Relaxed structures: I4/mcm Fe2B(101) on I4/mcm Co2B(101)

1 cell of Fe2B(101) on 1 of Co2B(101), with [1-1-1] along [1-1-1]; the film is strained by −1.8% and −3.3% in the plane and +2.8% along its normal. The learned potential PET-MAD placed the film on the substrate, for up to three pairs of terminations. DFT then relaxed up to 6 Å on each side of the interface, with the rest of the substrate held and the rest of the film rigid, and the same atoms of each slab alone.

The interface (14 B, 14 Co and 14 Fe atoms), relaxed in r2SCAN+rVV10:
42
Lattice="4.0712 0 0 1.1058 3.9182 0 0 0 35.84" pbc="T T F"
Co 2.08 3.618 7.016
B 2.011 1.522 7.278
Co 4.046 2.024 7.54
Co 2.941 0.182 8.622
B 0.905 0.685 8.884
Co 1.942 2.508 9.146
Co 3.94 1.944 10.228
B 4.976 3.766 10.49
Co 1.835 0.351 10.752
Co 1.835 2.427 11.834
B 3.87 2.929 12.096
Co 3.801 0.834 12.358
Co 1.73 0.264 13.444
B 2.761 2.086 13.699
Co 4.795 2.587 13.967
Co 3.693 0.742 15.041
B 1.651 1.245 15.317
Co 2.685 3.064 15.574
Co 4.68 2.5 16.657
B 0.545 0.411 16.903
Co 2.593 0.912 17.182
Fe 2.652 2.97 18.274
B 4.699 3.55 18.504
Fe 0.563 1.446 18.819
Fe 2.563 0.872 19.915
B 3.605 2.684 20.238
Fe 1.583 3.236 20.45
Fe 0.526 1.377 21.582
B 2.564 1.917 21.83
Fe 3.618 3.732 22.126
Fe 1.551 3.194 23.239
B 1.498 1.099 23.495
Fe 3.542 1.616 23.772
Fe 3.573 3.699 24.888
B 0.44 0.298 25.165
Fe 1.493 2.124 25.442
Fe 3.506 1.589 26.557
B 4.559 3.415 26.834
Fe 1.425 0.014 27.111
Fe 1.457 2.097 28.227
B 3.5 2.614 28.504
Fe 3.447 0.522 28.781

The slab of I4/mcm Co2B(101) alone (7 B and 14 Co atoms), relaxed in r2SCAN+rVV10:
21
Lattice="4.0712 0 0 1.1058 3.9182 0 0 0 24" pbc="T T F"
Co 2.08 3.618 6.92
B 2.011 1.522 7.182
Co 4.046 2.024 7.444
Co 2.941 0.182 8.526
B 0.905 0.685 8.788
Co 1.942 2.508 9.05
Co 3.94 1.944 10.132
B 4.976 3.766 10.394
Co 1.835 0.351 10.656
Co 1.835 2.427 11.738
B 3.87 2.929 12
Co 3.801 0.834 12.262
Co 1.73 0.263 13.349
B 2.761 2.094 13.606
Co 4.793 2.589 13.866
Co 3.695 0.736 14.931
B 1.641 1.252 15.239
Co 2.686 3.065 15.494
Co 4.7 2.519 16.579
B 0.601 0.45 16.738
Co 2.616 0.903 17.025

The strained slab of I4/mcm Fe2B(101) alone (7 B and 14 Fe atoms), relaxed in r2SCAN+rVV10:
21
Lattice="4.0712 0 0 1.1058 3.9182 0 0 0 24" pbc="T T F"
Fe 2.576 2.956 6.808
B 4.619 3.473 7.171
Fe 0.53 1.412 7.264
Fe 2.54 0.914 8.392
B 3.674 2.712 8.668
Fe 1.628 3.223 8.989
Fe 0.505 1.374 10.075
B 2.53 1.883 10.39
Fe 3.617 3.709 10.608
Fe 1.545 3.197 11.751
B 1.5 1.095 12
Fe 3.544 1.612 12.277
Fe 3.575 3.695 13.392
B 0.442 0.294 13.669
Fe 1.495 2.12 13.947
Fe 3.508 1.585 15.062
B 4.561 3.411 15.339
Fe 1.427 0.01 15.616
Fe 1.459 2.093 16.732
B 3.502 2.61 17.009
Fe 3.449 0.518 17.286
